Relaxed point defects in MgMoO4 (C2/m)

Each is one defect in a periodic cell, named by the atoms that it adds and removes. Nearby atoms may have rearranged, and its site needn't be the most stable one. Unless it was free, the lattice is the bulk crystal's, which may come from another functional.

One interstitial Mo atom (Mg16Mo17O64, charge +2, atomic moments summing to 1.8 μB), loosely relaxed in r2SCAN:
97
Lattice="-8.2762 0 -6.6548 2.0125 -9.2765 -6.7479 -2.0125 -9.2765 6.7479" pbc="T T T"
O -6.473 -10.751 -11.362
O -6.34 -7.947 -11.349
Mg -4.814 -9.359 -11.017
Mo -7.206 -7.014 -10.076
Mo -7.244 -11.655 -9.999
O -6 -5.981 -9.387
O -5.94 -12.466 -9.203
O -5.409 -9.423 -9.057
Mo -5.292 -9.314 -7.311
O -4.493 -13.746 -6.914
O 0.703 -9.295 -6.943
O -4.608 -7.769 -6.908
O -4.47 -4.688 -6.902
Mg -8.009 -7.511 -6.769
O -4.322 -10.624 -6.718
O -1.903 -8.003 -6.651
Mg -3.144 -6.405 -6.707
Mg -8.225 -1.676 -6.657
Mg -8.208 -16.857 -6.582
Mg -3.066 -12.207 -6.644
O -7.126 -5.774 -6.587
O -6.937 -12.279 -6.477
O -1.616 -10.859 -6.448
O -6.935 -9.306 -6.447
O -6.681 -2.93 -6.375
O -7.032 -15.128 -6.324
Mo -0.922 -9.315 -6.078
Mo -6.101 -13.707 -5.983
Mo -6.073 -4.512 -6.017
O -8.629 -7.906 -4.885
O -3.375 -15.234 -4.628
O -8.505 -10.724 -4.566
O -3.269 -6.229 -4.557
O -3.272 -3.358 -4.584
O -3.225 -12.396 -4.506
Mg -7.026 -9.301 -4.345
O -0.816 -9.166 -4.327
O -5.881 -4.662 -4.283
Mg -1.7 -14.054 -4.223
O -5.839 -13.588 -4.238
Mg -1.747 -4.754 -4.246
O -5.339 -17.227 -4.102
O -0.206 -6.082 -4.126
O -5.243 -1.362 -4.111
O -0.075 -12.833 -4.004
O -5.474 -7.934 -4.006
O -5.48 -10.639 -3.933
Mo -4.137 -16.237 -3.332
Mo -4.215 -7.008 -3.259
Mo -4.045 -2.332 -3.309
Mo -4.238 -11.632 -3.25
Mo -9.163 -7.052 -3.173
O -8.049 -5.81 -2.771
O -2.883 -17.213 -2.643
O -2.796 -1.358 -2.601
O -8.033 -12.56 -2.471
O -7.795 -8.706 -2.51
Mg -1.275 -9.255 -2.404
O -2.315 -14.088 -2.311
Mg -6.5 -13.938 -2.335
O -3.094 -10.567 -2.335
O -3.105 -8.073 -2.34
O -2.328 -4.734 -2.277
Mg -6.458 -4.531 -2.331
O 0.085 -10.748 -2.092
O 0.274 -7.904 -2.057
O -5.012 -15.374 -2.012
O -4.997 -6.007 -1.998
O -4.902 -3.171 -1.968
O -4.967 -12.559 -1.899
O -5.796 -9.732 -0.828
Mo -7.302 -8.817 -0.785
Mo -2.153 -14.05 -0.563
Mo -3.667 -9.448 -0.572
Mo -2.118 -4.806 -0.553
O -1.585 -9.307 -0.299
O -6.846 -7.247 -0.294
O -1.53 -6.465 -0.204
O -1.344 -15.483 -0.058
O -1.312 -12.599 -0.125
O -1.055 -3.512 -0.126
Mg -0.165 -10.93 0.001
Mg -5.225 -6.118 0.104
Mg -5.008 -12.522 0.154
O -3.873 -10.933 0.346
O -8.716 -9.275 0.291
O -3.713 -4.627 0.334
O -3.765 -14.097 0.356
O -4.122 -7.804 0.372
Mo -2.327 -8.128 1.164
O -2.389 -6.442 2.388
O -2.717 -9.19 2.458
O -2.247 -12.688 2.752
Mo -1.028 -11.653 3.415
Mg -3.345 -9.229 4.42
O -1.82 -10.679 4.711
O -1.928 -7.739 4.814

One interstitial Mo atom (Mg16Mo17O64), loosely relaxed in r2SCAN:
97
Lattice="-8.2762 0 -6.6548 2.0125 -9.2765 -6.7479 -2.0125 -9.2765 6.7479" pbc="T T T"
O -6.43 -10.7 -11.386
O -6.428 -7.848 -11.386
Mg -4.94 -9.274 -11.04
O -6.102 -12.678 -9.377
O -6.102 -5.869 -9.378
O -5.488 -9.275 -9.102
Mo -5.278 -9.274 -7.359
O 0.608 -9.274 -6.956
O -4.491 -13.942 -6.926
O -4.43 -10.718 -6.911
O -4.432 -7.827 -6.913
O -4.491 -4.606 -6.926
Mg -3.131 -12.264 -6.686
Mg -3.131 -6.284 -6.686
O -6.984 -15.349 -6.55
O -6.985 -3.199 -6.549
O -6.905 -12.459 -6.404
O -1.828 -10.714 -6.406
O -6.854 -9.274 -6.412
O -1.829 -7.836 -6.408
O -6.905 -6.088 -6.401
Mo -6.092 -13.945 -6.031
Mo -0.968 -9.274 -5.977
Mo -6.092 -4.602 -6.03
O -3.316 -12.533 -4.655
O -8.462 -10.696 -4.68
O -8.459 -7.854 -4.677
O -3.315 -6.015 -4.655
O -3.286 -15.371 -4.643
O -3.284 -3.176 -4.643
O -5.88 -14.042 -4.284
Mg -1.768 -13.933 -4.316
Mg -6.766 -9.273 -4.347
Mg -1.767 -4.615 -4.316
O -5.878 -4.504 -4.284
O -0.706 -9.274 -4.248
O -5.45 -17.176 -4.105
O -0.297 -12.493 -4.132
O -0.297 -6.055 -4.133
O -5.451 -1.373 -4.106
O -5.334 -10.627 -4.016
O -5.33 -7.923 -4.015
Mo 0.995 -11.597 -3.407
Mo 0.996 -6.951 -3.408
Mo -4.24 -16.188 -3.343
Mo -4.081 -11.612 -3.311
Mo -4.08 -6.936 -3.31
Mo -4.24 -2.36 -3.344
Mo -9.17 -11.715 -3.219
Mo -9.171 -6.831 -3.221
O -2.833 -10.628 -2.622
O -2.831 -7.917 -2.619
O -3.118 -17.191 -2.497
O -3.119 -1.356 -2.497
O -2.382 -13.907 -2.384
O -7.784 -12.43 -2.433
O -7.668 -9.275 -2.441
O -7.785 -6.116 -2.435
O -2.385 -4.642 -2.385
Mg -6.462 -13.908 -2.327
Mg -1.322 -9.273 -2.317
Mg -6.462 -4.64 -2.327
O -5.033 -15.307 -1.979
O -4.89 -12.51 -1.984
O 0.238 -10.702 -2.044
O 0.239 -7.846 -2.043
O -4.891 -6.038 -1.983
O -5.033 -3.24 -1.979
Mo -7.322 -9.275 -0.657
Mo -2.174 -13.935 -0.64
Mo -2.175 -4.614 -0.641
O -1.306 -9.273 -0.268
O -1.367 -15.414 -0.227
O -1.248 -12.542 -0.199
O -6.408 -10.684 -0.249
O -6.408 -7.865 -0.25
O -1.248 -6.006 -0.201
O -1.368 -3.134 -0.229
Mg -0.028 -16.892 -0.032
Mg -0.007 -10.935 -0.033
Mg -0.006 -7.613 -0.033
Mg -0.029 -1.657 -0.031
Mg -5.067 -12.208 0.059
Mg -5.069 -6.34 0.06
O -3.762 -13.912 0.299
O -3.654 -10.793 0.296
O -8.897 -9.275 0.275
O -3.655 -7.754 0.3
O -3.762 -4.637 0.299
Mo -2.915 -9.274 0.773
O -3.278 -9.279 2.608
O -2.143 -12.695 2.699
O -2.144 -5.855 2.693
Mo -1.323 -9.276 3.082
Mg -3.721 -9.274 4.519
O -1.976 -10.666 4.62
O -1.979 -7.883 4.617

One interstitial Mo atom (Mg16Mo17O64, charge -2, atomic moments summing to 1.8 μB), loosely relaxed in r2SCAN:
97
Lattice="-8.2762 0 -6.6548 2.0125 -9.2765 -6.7479 -2.0125 -9.2765 6.7479" pbc="T T T"
O -6.456 -10.66 -11.35
O -6.448 -7.867 -11.405
Mg -4.897 -9.292 -11.076
Mo -7.208 -11.611 -10.024
O -6.06 -6.01 -9.356
O -5.94 -12.527 -9.262
O -5.429 -9.389 -9.097
Mo -5.26 -9.404 -7.349
O 0.584 -9.224 -7.013
O -4.458 -13.909 -6.891
O -4.469 -10.864 -6.86
O -4.424 -7.967 -6.856
Mg -8.192 -7.813 -6.864
O -4.668 -4.706 -6.941
Mg -3.294 -6.247 -6.658
Mg -3.022 -12.304 -6.621
O -1.915 -10.604 -6.561
O -6.945 -15.348 -6.487
O -6.955 -12.495 -6.452
O -6.882 -9.392 -6.478
O -1.841 -7.723 -6.482
O -7.021 -6.121 -6.49
O -6.917 -2.925 -6.469
Mo -1.01 -9.201 -6.105
Mo -6.079 -13.928 -6.008
Mo -6.338 -4.455 -5.863
Mo -8.628 -5.74 -5.218
O -8.309 -7.798 -4.823
O -3.287 -15.365 -4.598
O -3.314 -12.524 -4.598
O -8.428 -10.672 -4.617
O -3.303 -6.041 -4.583
O -3.259 -3.228 -4.634
O -0.808 -9.285 -4.362
O -5.928 -13.951 -4.256
Mg -6.903 -9.247 -4.314
Mg -1.618 -14.109 -4.213
O -0.248 -5.999 -4.156
Mg -1.777 -4.637 -4.203
O -5.784 -4.306 -4.172
O -5.448 -17.172 -4.062
O -0.103 -12.676 -4.094
O -5.407 -10.627 -4.007
O -5.345 -7.925 -3.996
O -5.346 -1.328 -4.049
Mo 0.987 -6.98 -3.442
Mo -4.201 -16.23 -3.302
Mo -4.171 -11.639 -3.297
Mo -4.089 -6.967 -3.263
Mo -4.13 -2.342 -3.325
Mo -8.946 -7.162 -3.11
O -2.878 -1.337 -2.669
O -3.026 -17.271 -2.568
O -8.094 -12.57 -2.602
O -2.929 -10.666 -2.568
O -2.867 -7.999 -2.587
O -7.785 -5.948 -2.562
O -7.74 -8.85 -2.481
Mg -1.362 -9.364 -2.428
O -2.365 -13.979 -2.329
Mg -6.591 -13.94 -2.258
Mg -6.373 -4.568 -2.277
O 0.206 -7.99 -2.17
O -2.035 -4.771 -2.227
O 0.154 -10.761 -2.063
O -5.027 -15.348 -1.97
O -4.998 -12.556 -1.989
O -4.875 -6.034 -1.944
O -4.854 -3.194 -1.901
Mo -7.354 -9.139 -0.667
Mo -2.231 -13.921 -0.573
O -6.57 -10.691 -0.448
Mo -2.05 -4.595 -0.425
O -1.389 -9.397 -0.304
O -1.379 -12.462 -0.157
O -1.317 -6.361 -0.205
O -1.474 -2.933 -0.236
Mg -0.026 -16.866 -0.056
O -1.351 -15.322 -0.068
O -6.501 -7.706 -0.147
Mg -5.33 -12.291 0.048
Mg -0.015 -10.998 -0.008
Mg -0.045 -1.556 -0.033
Mg -5.08 -6.286 0.102
O -3.926 -10.751 0.224
O -3.841 -13.921 0.302
O -8.949 -9.203 0.334
O -3.845 -7.898 0.25
O -3.711 -4.686 0.432
Mo -2.987 -9.351 0.639
O -2.747 -9.383 2.378
O -2.268 -12.54 2.613
O -2.027 -6.041 2.664
Mo -1.036 -11.559 3.345
Mg -3.37 -9.194 4.322
O -1.816 -10.621 4.664
O -2.042 -7.728 4.709

One interstitial Mo atom (Mg16Mo17O64, charge +6), loosely relaxed in r2SCAN:
97
Lattice="-8.2762 0 -6.6548 2.0125 -9.2765 -6.7479 -2.0125 -9.2765 6.7479" pbc="T T T"
O -6.499 -10.739 -11.385
O -6.3 -7.69 -11.189
Mg -4.872 -9.32 -10.96
Mo -7.231 -11.717 -10.052
O -5.954 -12.637 -9.303
O -5.564 -9.375 -9.055
O -6.682 -5.859 -8.915
Mo -6.364 -4.798 -7.4
Mo -5.316 -9.355 -7.324
O -4.642 -4.639 -7.134
O 0.685 -9.224 -6.97
O -4.4 -13.783 -6.885
O -4.33 -10.717 -6.904
O -4.571 -7.836 -6.905
Mg -3.156 -6.398 -6.778
O -7.008 -12.508 -6.667
O -7.202 -3.464 -6.742
Mg -2.987 -12.145 -6.567
O -1.821 -7.883 -6.606
Mg -8.176 -16.764 -6.48
O -6.768 -15.352 -6.399
O -6.938 -9.432 -6.404
O -6.854 -6.236 -6.259
Mo -6.054 -13.809 -6.06
O -1.642 -10.677 -6.124
Mo -0.851 -9.155 -5.987
O -8.219 -7.786 -4.74
O -3.375 -6.164 -4.728
O -3.361 -15.315 -4.641
O -3.224 -12.439 -4.565
O -8.531 -10.9 -4.562
O -3.351 -3.303 -4.644
Mg -1.826 -4.626 -4.429
O -5.895 -13.565 -4.33
Mg -7.011 -9.543 -4.296
Mo -6.765 -6.366 -4.335
Mg -1.816 -13.923 -4.226
O -0.495 -8.774 -4.245
O -0.418 -6.085 -4.184
O -0.104 -12.787 -4.138
O -6.097 -4.796 -4.141
O -5.247 -17.349 -4.005
O -5.295 -10.455 -4.042
O -5.441 -1.46 -4.027
O -5.502 -7.52 -3.931
Mo 0.705 -7.12 -3.429
Mo -4.074 -2.269 -3.358
Mo -4.09 -16.274 -3.303
Mo -4.072 -11.471 -3.32
Mo -9.279 -11.731 -3.178
Mo -3.741 -6.583 -3.048
O -7.97 -6.206 -2.908
O -2.798 -1.223 -2.833
O -2.78 -17.135 -2.559
O -2.855 -10.482 -2.611
Mg -6.097 -13.729 -2.452
O -2.838 -7.903 -2.478
O -2.53 -5.117 -2.468
Mg -1.29 -9.36 -2.416
O -7.723 -9.172 -2.42
O -2.343 -14.073 -2.317
O -8.015 -12.743 -2.329
O 0.121 -10.801 -2.149
Mg -6.306 -4.308 -2.115
O -5.027 -15.348 -2.048
O 0.061 -7.933 -1.973
O -4.809 -12.35 -1.918
O -4.997 -6.003 -1.892
O -4.648 -3.182 -1.895
Mo -7.38 -9.267 -0.656
Mo -2.23 -4.672 -0.66
Mo -2.208 -13.954 -0.578
O -1.482 -3.135 -0.548
O -6.52 -10.733 -0.312
O -1.485 -12.433 -0.162
O -1.421 -9.32 -0.205
O -6.45 -7.881 -0.223
Mg -0.055 -11.047 -0.095
Mg -0.019 -7.756 -0.062
O -1.145 -5.918 -0.143
O -1.277 -15.302 0.004
Mg -0.047 -1.649 0.016
Mg -5.115 -12.135 0.102
Mg -5.239 -6.323 0.132
O -3.868 -13.961 0.273
O -3.743 -7.767 0.336
O -8.914 -9.276 0.365
O -3.691 -4.687 0.376
O -3.858 -10.587 0.696
Mo -2.896 -9.173 0.828
O -2.351 -8.853 2.592
O -2.309 -6.138 2.689
O -2.259 -12.735 2.87
Mo -1.263 -7.297 3.321
Mg -3.388 -9.249 4.456
O -1.81 -10.694 4.675
O -1.822 -7.69 4.908

One interstitial Mo atom (Mg16Mo17O64, charge -1, atomic moments summing to 0.9 μB), loosely relaxed in r2SCAN:
97
Lattice="-8.2762 0 -6.6548 2.0125 -9.2765 -6.7479 -2.0125 -9.2765 6.7479" pbc="T T T"
O -6.441 -10.713 -11.382
O -6.44 -7.836 -11.382
Mg -4.938 -9.274 -11.094
O -6.105 -12.675 -9.366
O -6.104 -5.874 -9.368
O -5.488 -9.277 -9.116
Mo -5.287 -9.274 -7.37
O 0.578 -9.273 -6.963
O -4.491 -13.927 -6.931
O -4.432 -10.717 -6.922
O -4.436 -7.829 -6.926
O -4.49 -4.621 -6.93
Mg -8.259 -16.935 -6.697
Mg -3.133 -12.263 -6.683
Mg -3.132 -6.286 -6.683
Mg -8.259 -1.612 -6.699
O -7.01 -15.312 -6.577
O -7.012 -3.237 -6.577
O -6.889 -12.441 -6.367
O -1.839 -10.718 -6.381
O -6.851 -9.275 -6.403
O -1.843 -7.836 -6.384
O -6.888 -6.109 -6.37
Mo -6.089 -13.945 -6.031
Mo -0.973 -9.275 -5.967
Mo -6.089 -4.604 -6.032
O -3.31 -12.544 -4.653
O -8.473 -10.692 -4.684
O -8.469 -7.855 -4.686
O -3.31 -6.005 -4.652
O -3.273 -15.371 -4.64
O -3.274 -3.176 -4.64
O -5.866 -14.092 -4.285
Mg -1.756 -13.95 -4.314
Mg -6.782 -9.273 -4.302
Mg -1.757 -4.598 -4.314
O -5.869 -4.46 -4.286
O -0.685 -9.273 -4.238
O -5.454 -17.17 -4.094
O -0.312 -12.49 -4.112
O -0.313 -6.058 -4.113
O -5.453 -1.376 -4.093
O -5.313 -10.624 -4.027
O -5.311 -7.926 -4.028
Mo 0.991 -11.596 -3.4
Mo 0.991 -6.951 -3.401
Mo -4.243 -16.18 -3.345
Mo -4.07 -11.611 -3.312
Mo -4.069 -6.938 -3.312
Mo -4.242 -2.366 -3.344
Mo -9.166 -11.702 -3.215
Mo -9.166 -6.85 -3.216
O -2.813 -10.633 -2.625
O -2.812 -7.914 -2.624
O -3.131 -17.189 -2.491
O -7.772 -12.445 -2.464
O -7.716 -9.274 -2.491
O -7.774 -6.104 -2.466
O -3.13 -1.358 -2.489
O -2.368 -13.942 -2.377
O -2.369 -4.604 -2.377
Mg -6.46 -13.911 -2.331
Mg -1.312 -9.274 -2.309
Mg -6.461 -4.639 -2.33
O -5.035 -15.307 -1.972
O -4.872 -12.525 -1.996
O 0.244 -10.699 -2.029
O 0.245 -7.85 -2.03
O -4.872 -6.024 -1.996
O -5.036 -3.241 -1.973
Mo -2.161 -13.961 -0.632
Mo -7.254 -9.274 -0.634
Mo -2.16 -4.585 -0.632
O -6.473 -10.805 -0.257
O -1.306 -9.273 -0.269
O -6.473 -7.742 -0.258
O -1.363 -15.444 -0.209
O -1.225 -12.569 -0.206
O -1.223 -5.978 -0.208
O -1.364 -3.103 -0.209
Mg -0.01 -10.933 -0.021
Mg -0.01 -7.615 -0.023
Mg -5.084 -12.199 0.051
Mg -5.084 -6.349 0.052
O -3.753 -13.921 0.3
O -3.645 -10.809 0.285
O -8.951 -9.275 0.298
O -3.644 -7.74 0.286
O -3.752 -4.628 0.299
Mo -2.93 -9.275 0.766
O -3.315 -9.274 2.593
O -2.127 -12.698 2.692
O -2.125 -5.85 2.689
Mo -1.342 -9.271 3.082
Mg -3.73 -9.272 4.512
O -2.004 -10.667 4.607
O -2.007 -7.879 4.608

One interstitial Mo atom (Mg16Mo17O64, charge +1, atomic moments summing to 0.9 μB), loosely relaxed in r2SCAN:
97
Lattice="-8.2762 0 -6.6548 2.0125 -9.2765 -6.7479 -2.0125 -9.2765 6.7479" pbc="T T T"
O -6.412 -10.689 -11.382
O -6.411 -7.86 -11.382
Mg -4.92 -9.274 -11.023
O -6.123 -12.663 -9.373
O -6.124 -5.884 -9.375
O -5.483 -9.276 -9.089
Mo -5.292 -9.274 -7.345
O 0.636 -9.274 -6.976
O -4.494 -13.927 -6.932
O -4.441 -10.713 -6.893
O -4.443 -7.834 -6.895
O -4.494 -4.621 -6.932
Mg -3.131 -12.245 -6.691
Mg -3.131 -6.304 -6.691
O -6.973 -15.343 -6.575
O -6.974 -3.205 -6.573
O -6.914 -12.453 -6.373
O -1.813 -10.707 -6.424
O -6.874 -9.274 -6.384
O -1.815 -7.843 -6.426
O -6.913 -6.095 -6.372
Mo -6.092 -13.942 -6.029
Mo -0.95 -9.274 -5.986
Mo -6.091 -4.605 -6.029
O -3.335 -12.507 -4.66
O -3.335 -6.041 -4.66
O -3.274 -15.346 -4.648
O -8.492 -10.727 -4.638
O -8.489 -7.822 -4.638
O -3.274 -3.201 -4.649
O -5.881 -14.074 -4.285
Mg -1.804 -13.861 -4.324
Mg -6.731 -9.273 -4.342
O -0.702 -9.274 -4.253
Mg -1.804 -4.687 -4.324
O -5.879 -4.474 -4.285
O -5.423 -17.18 -4.123
O -0.313 -12.442 -4.145
O -0.314 -6.108 -4.147
O -5.423 -1.368 -4.124
O -5.345 -10.631 -3.996
O -5.341 -7.918 -3.994
Mo -4.226 -16.183 -3.357
Mo 0.988 -11.569 -3.406
Mo 0.988 -6.979 -3.408
Mo -4.226 -2.365 -3.357
Mo -9.212 -11.8 -3.252
Mo -4.09 -11.611 -3.294
Mo -4.088 -6.936 -3.292
Mo -9.213 -6.748 -3.254
O -2.847 -10.628 -2.595
O -2.844 -7.917 -2.592
O -3.085 -17.176 -2.521
O -7.833 -12.501 -2.477
O -7.662 -9.275 -2.466
O -7.834 -6.046 -2.479
O -3.085 -1.371 -2.521
O -2.382 -13.876 -2.382
O -2.384 -4.673 -2.382
Mg -6.46 -13.949 -2.329
Mg -1.33 -9.274 -2.321
Mg -6.46 -4.599 -2.329
O -5.026 -15.327 -1.982
O -4.912 -12.521 -1.98
O 0.233 -10.686 -2.033
O 0.234 -7.861 -2.034
O -4.913 -6.027 -1.979
O -5.026 -3.22 -1.983
Mo -7.311 -9.274 -0.668
Mo -2.171 -13.932 -0.639
Mo -2.172 -4.616 -0.64
O -1.351 -15.413 -0.252
O -6.412 -10.686 -0.265
O -6.412 -7.862 -0.266
O -1.351 -3.135 -0.253
O -1.261 -12.534 -0.171
O -1.312 -9.273 -0.249
O -1.261 -6.014 -0.173
Mg -0.015 -16.883 -0.004
Mg 0.002 -10.939 -0.037
Mg 0.002 -7.609 -0.037
Mg -0.016 -1.665 -0.003
Mg -5.073 -12.235 0.06
Mg -5.074 -6.312 0.06
O -3.761 -13.93 0.295
O -3.675 -10.779 0.318
O -8.878 -9.274 0.262
O -3.676 -7.768 0.32
O -3.761 -4.619 0.295
Mo -2.914 -9.274 0.775
O -3.218 -9.276 2.629
O -2.147 -12.803 2.696
O -2.148 -5.748 2.689
Mo -1.278 -9.274 3.118
Mg -3.733 -9.274 4.522
O -1.897 -10.688 4.6
O -1.899 -7.86 4.598

One interstitial Mo atom (Mg16Mo17O64, charge +3, atomic moments summing to 0.9 μB), loosely relaxed in r2SCAN:
97
Lattice="-8.2762 0 -6.6548 2.0125 -9.2765 -6.7479 -2.0125 -9.2765 6.7479" pbc="T T T"
O -6.464 -10.748 -11.366
O -6.321 -7.957 -11.335
Mg -4.797 -9.362 -11.005
Mo -7.204 -7.025 -10.073
Mo -7.244 -11.654 -10.011
O -6.004 -5.996 -9.369
O -5.961 -12.501 -9.218
O -5.409 -9.437 -9.055
Mo -5.294 -9.321 -7.311
O 0.732 -9.272 -6.957
O -4.491 -13.736 -6.91
O -4.613 -7.775 -6.906
O -4.477 -4.704 -6.891
Mg -7.974 -7.507 -6.783
Mg -3.06 -12.186 -6.653
O -4.33 -10.627 -6.708
O -1.886 -7.997 -6.661
Mg -3.142 -6.416 -6.707
Mg -8.227 -1.684 -6.66
O -7.156 -5.754 -6.595
Mg -8.19 -16.835 -6.548
O -6.936 -12.295 -6.466
O -1.598 -10.847 -6.469
O -6.947 -9.309 -6.449
O -6.677 -2.93 -6.358
O -6.992 -15.142 -6.267
Mo -0.903 -9.306 -6.094
Mo -6.081 -13.703 -5.952
Mo -6.08 -4.516 -6.009
O -8.625 -7.905 -4.876
O -3.359 -15.227 -4.631
O -8.51 -10.725 -4.57
O -3.273 -3.378 -4.576
O -3.213 -12.375 -4.501
O -3.261 -6.257 -4.538
Mg -7.008 -9.333 -4.358
O -0.81 -9.164 -4.341
O -5.91 -4.7 -4.274
Mg -1.745 -13.976 -4.223
O -5.8 -13.55 -4.21
Mg -1.739 -4.771 -4.238
O -5.304 -17.238 -4.096
O -0.188 -6.087 -4.143
O -5.241 -1.375 -4.12
O -0.088 -12.81 -4.031
O -5.503 -7.923 -4.02
O -5.468 -10.638 -3.915
Mo -4.111 -16.237 -3.328
Mo -4.242 -7.015 -3.26
Mo -4.045 -2.338 -3.31
Mo -4.243 -11.65 -3.233
Mo -9.231 -7.079 -3.234
O -8.153 -5.858 -2.736
O -2.839 -17.194 -2.639
O -7.824 -8.665 -2.557
O -2.792 -1.364 -2.611
O -8.03 -12.567 -2.473
Mg -1.272 -9.278 -2.432
O -2.327 -14.06 -2.309
Mg -6.502 -13.951 -2.326
O -3.102 -10.584 -2.292
O -3.178 -8.112 -2.303
O -2.316 -4.772 -2.258
Mg -6.462 -4.525 -2.325
O 0.089 -10.755 -2.095
O 0.246 -7.908 -2.061
O -4.999 -15.379 -2.014
O -5.014 -6.007 -2
O -4.904 -3.174 -1.969
O -4.972 -12.554 -1.87
O -5.776 -9.701 -0.909
Mo -7.297 -8.799 -0.833
Mo -2.157 -14.037 -0.561
Mo -3.661 -9.456 -0.558
Mo -2.112 -4.815 -0.539
O -1.615 -9.345 -0.316
O -6.85 -7.236 -0.335
O -1.555 -6.509 -0.156
O -1.311 -15.458 -0.082
O -1.343 -12.572 -0.12
O -1.054 -3.518 -0.128
Mg -0.142 -10.953 -0.007
Mg -5.235 -6.098 0.103
Mg -5.023 -12.545 0.172
O -8.673 -9.265 0.264
O -3.706 -4.622 0.331
O -3.763 -14.105 0.364
O -3.91 -10.884 0.381
O -4.156 -7.817 0.36
Mo -2.343 -8.124 1.081
O -2.36 -6.392 2.419
O -2.694 -9.108 2.466
O -2.254 -12.689 2.761
Mo -1.025 -11.66 3.413
Mg -3.349 -9.255 4.419
O -1.805 -10.668 4.705
O -1.87 -7.698 4.818

One interstitial Mo atom (Mg16Mo17O64, charge +5, atomic moments summing to 0.9 μB), loosely relaxed in r2SCAN:
97
Lattice="-8.2762 0 -6.6548 2.0125 -9.2765 -6.7479 -2.0125 -9.2765 6.7479" pbc="T T T"
O -6.508 -10.737 -11.381
O -6.301 -7.713 -11.201
Mg -4.885 -9.323 -10.967
Mo -7.231 -11.714 -10.047
O -5.95 -12.622 -9.289
O -5.559 -9.408 -9.062
O -6.606 -5.873 -8.973
Mo -6.395 -4.665 -7.438
Mo -5.317 -9.378 -7.33
O -4.587 -4.663 -7.162
O 0.672 -9.201 -6.976
O -4.414 -13.795 -6.872
O -4.355 -10.752 -6.893
O -4.556 -7.873 -6.913
Mg -3.227 -6.343 -6.778
O -7.272 -3.411 -6.676
O -7.011 -12.508 -6.639
Mg -2.984 -12.151 -6.567
O -1.842 -7.827 -6.607
Mg -8.191 -16.785 -6.491
O -6.785 -15.355 -6.407
O -6.935 -9.436 -6.407
O -1.678 -10.646 -6.169
O -6.834 -6.236 -6.231
Mo -6.064 -13.821 -6.043
Mo -0.884 -9.121 -6.006
O -8.214 -7.825 -4.724
O -3.366 -6.169 -4.716
O -3.364 -15.319 -4.641
O -3.221 -12.449 -4.567
O -8.529 -10.881 -4.571
O -3.333 -3.313 -4.615
Mo -6.731 -6.342 -4.402
Mg -1.805 -4.649 -4.406
O -5.913 -13.605 -4.308
Mg -6.997 -9.522 -4.294
O -0.531 -8.796 -4.273
Mg -1.815 -13.931 -4.229
O -0.409 -6.089 -4.165
O -0.104 -12.79 -4.128
O -6.037 -4.803 -4.09
O -5.251 -17.363 -4.002
O -5.29 -10.463 -4.038
O -5.499 -7.542 -3.95
O -5.441 -1.47 -4.022
Mo 0.763 -7.073 -3.399
Mo -4.088 -16.287 -3.307
Mo -4.055 -11.47 -3.32
Mo -4.076 -2.277 -3.346
Mo -9.266 -11.694 -3.17
Mo -3.778 -6.615 -3.057
O -8.016 -6.139 -2.984
O -2.809 -1.219 -2.819
O -2.769 -17.138 -2.566
O -2.831 -10.48 -2.626
O -2.852 -7.915 -2.478
O -2.553 -5.134 -2.465
Mg -6.088 -13.735 -2.412
Mg -1.273 -9.339 -2.43
O -7.682 -9.229 -2.398
O -2.33 -14.06 -2.315
O -7.973 -12.654 -2.31
O -4.995 -15.354 -2.053
O 0.121 -10.802 -2.143
Mg -6.316 -4.328 -2.103
O 0.07 -7.931 -1.981
O -4.779 -12.346 -1.92
O -5.005 -6.022 -1.874
O -4.657 -3.189 -1.882
Mo -2.246 -4.677 -0.672
Mo -2.204 -13.953 -0.573
Mo -7.371 -9.286 -0.633
O -1.534 -3.121 -0.581
O -6.504 -10.739 -0.258
O -1.47 -12.438 -0.153
O -1.416 -9.318 -0.211
O -6.461 -7.881 -0.209
Mg -0.056 -11.035 -0.09
Mg -0.004 -7.73 -0.064
O -1.136 -5.899 -0.149
O -1.273 -15.304 -0.002
Mg -0.09 -1.64 0.017
Mg -5.156 -12.205 0.11
Mg -5.233 -6.336 0.138
O -3.853 -13.952 0.288
O -3.758 -7.791 0.327
O -8.921 -9.285 0.364
O -3.703 -4.699 0.376
O -3.847 -10.619 0.689
Mo -2.897 -9.193 0.821
O -2.362 -8.861 2.574
O -2.345 -6.151 2.643
O -2.228 -12.736 2.897
Mo -1.25 -7.26 3.293
Mg -3.376 -9.239 4.444
O -1.825 -10.669 4.676
O -1.804 -7.694 4.877
